Relaxed crystal structures

Si27As4 (I-43m), relaxed in r2SCAN:
{"group": "I-43m", "cell": {"a": 10.843}, "sites": [["As", "8c", 0.1143, 0.1143, 0.1143], ["Si", "24g", 0.2495, 0.2495, 0.0047], ["Si", "24g", 0.3763, 0.3763, 0.1273], ["Si", "6b", 0, 0.5, 0.5]]}

BeSiAs2 (Pna21), relaxed in r2SCAN:
{"group": "Pna2_1", "cell": {"a": 6.499, "b": 7.517, "c": 6.212}, "sites": [["Be", "4a", 0.086, 0.6246, 0], ["Si", "4a", 0.0818, 0.1256, -0.0003], ["As", "4a", 0.0866, 0.1339, 0.3821], ["As", "4a", 0.079, 0.6162, 0.3653]]}

Be2Si2SbAs3 (C2), relaxed in r2SCAN:
{"group": "I2", "cell": {"a": 10.879, "b": 5.46, "c": 5.463, "beta": 90.29}, "sites": [["Sb", "2a", 0, 0.2335, 0], ["As", "2b", 0, 0.7747, 0.5], ["As", "4c", 0.7503, 0.2554, 0.5147], ["Be", "4c", 0.8695, 0.9911, 0.7352], ["Si", "4c", 0.871, 0.5183, 0.2619]]}

BeSiAs2 (Pmc21), relaxed in r2SCAN:
{"group": "Pmc2_1", "cell": {"a": 3.749, "b": 6.509, "c": 6.211}, "sites": [["Be", "2a", 0, 0.3293, 0], ["Si", "2b", 0.5, 0.8359, 0.0005], ["As", "2a", 0, 0.346, 0.3656], ["As", "2b", 0.5, 0.8211, 0.3824]]}

SiB3 (Imma), relaxed in SCAN:
{"group": "Imma", "cell": {"a": 8.349, "b": 12.521, "c": 6.186}, "sites": [["B", "16j", 0.1109, 0.1125, 0.0026], ["B", "16j", 0.1749, -0.0016, 0.1556], ["B", "8h", 0, 0.0693, 0.2289], ["B", "8h", 0, 0.0744, 0.7762], ["Si", "8h", 0, 0.1548, 0.5028], ["Si", "8i", 0.2302, 0.25, 0.064]]}

BeSi3As2 (Cmc21), relaxed in r2SCAN:
{"group": "Cmc2_1", "cell": {"a": 3.784, "b": 19.631, "c": 6.259}, "sites": [["Be", "4a", 0, 0.0565, 0.5], ["As", "4a", 0, 0.0511, 0.8652], ["Si", "4a", 0, 0.6105, 0.0032], ["As", "4a", 0, 0.6053, 0.3822], ["Si", "4a", 0, 0.7203, 0.4943], ["Si", "4a", 0, 0.7222, 0.8711]]}

BeGeSi2As2 (Cmc21), relaxed in r2SCAN:
{"group": "Cmc2_1", "cell": {"a": 3.808, "b": 19.77, "c": 6.298}, "sites": [["Be", "4a", 0, 0.0562, 0.5], ["As", "4a", 0, 0.0507, 0.8651], ["Si", "4a", 0, 0.609, 0.0041], ["As", "4a", 0, 0.6043, 0.3814], ["Si", "4a", 0, 0.7186, 0.4888], ["Ge", "4a", 0, 0.7217, 0.8681]]}

Be2GeSi5As4 (Cm), relaxed in r2SCAN:
{"group": "Cm", "cell": {"a": 19.692, "b": 3.798, "c": 6.278, "beta": 89.99}, "sites": [["Be", "2a", 0.0563, 0, 0.5], ["Be", "2a", 0.9437, 0, -0.0002], ["As", "2a", 0.0507, 0, 0.8651], ["As", "2a", 0.9487, 0, 0.3652], ["Si", "2a", 0.6093, 0, 0.0036], ["Si", "2a", 0.3895, 0, 0.5034], ["As", "2a", 0.605, 0, 0.3817], ["As", "2a", 0.3957, 0, 0.8816], ["Si", "2a", 0.7203, 0, 0.4877], ["Si", "2a", 0.2816, 0, 0.9948], ["Ge", "2a", 0.7223, 0, 0.8691], ["Si", "2a", 0.2782, 0, 0.3694]]}

BeSi3As2 (P-4m2), relaxed in r2SCAN:
{"group": "P-4m2", "cell": {"a": 3.803, "c": 16.07}, "sites": [["Si", "1a", 0, 0, 0], ["As", "2g", 0, 0.5, 0.0891], ["Be", "2f", 0.5, 0.5, 0.1648], ["As", "2g", 0, 0.5, 0.7597], ["Si", "2e", 0, 0, 0.33], ["Si", "2g", 0, 0.5, 0.4147], ["Si", "1c", 0.5, 0.5, 0.5]]}

BeSi2As2 (I-4m2), relaxed in r2SCAN:
{"group": "I-4m2", "cell": {"a": 3.794, "c": 26.674}, "sites": [["Si", "2a", 0, 0, 0], ["As", "4f", 0, 0.5, 0.0538], ["Be", "4e", 0, 0, 0.4006], ["As", "4f", 0, 0.5, 0.8552], ["Si", "4e", 0, 0, 0.1989], ["Si", "2c", 0, 0.5, 0.25]]}
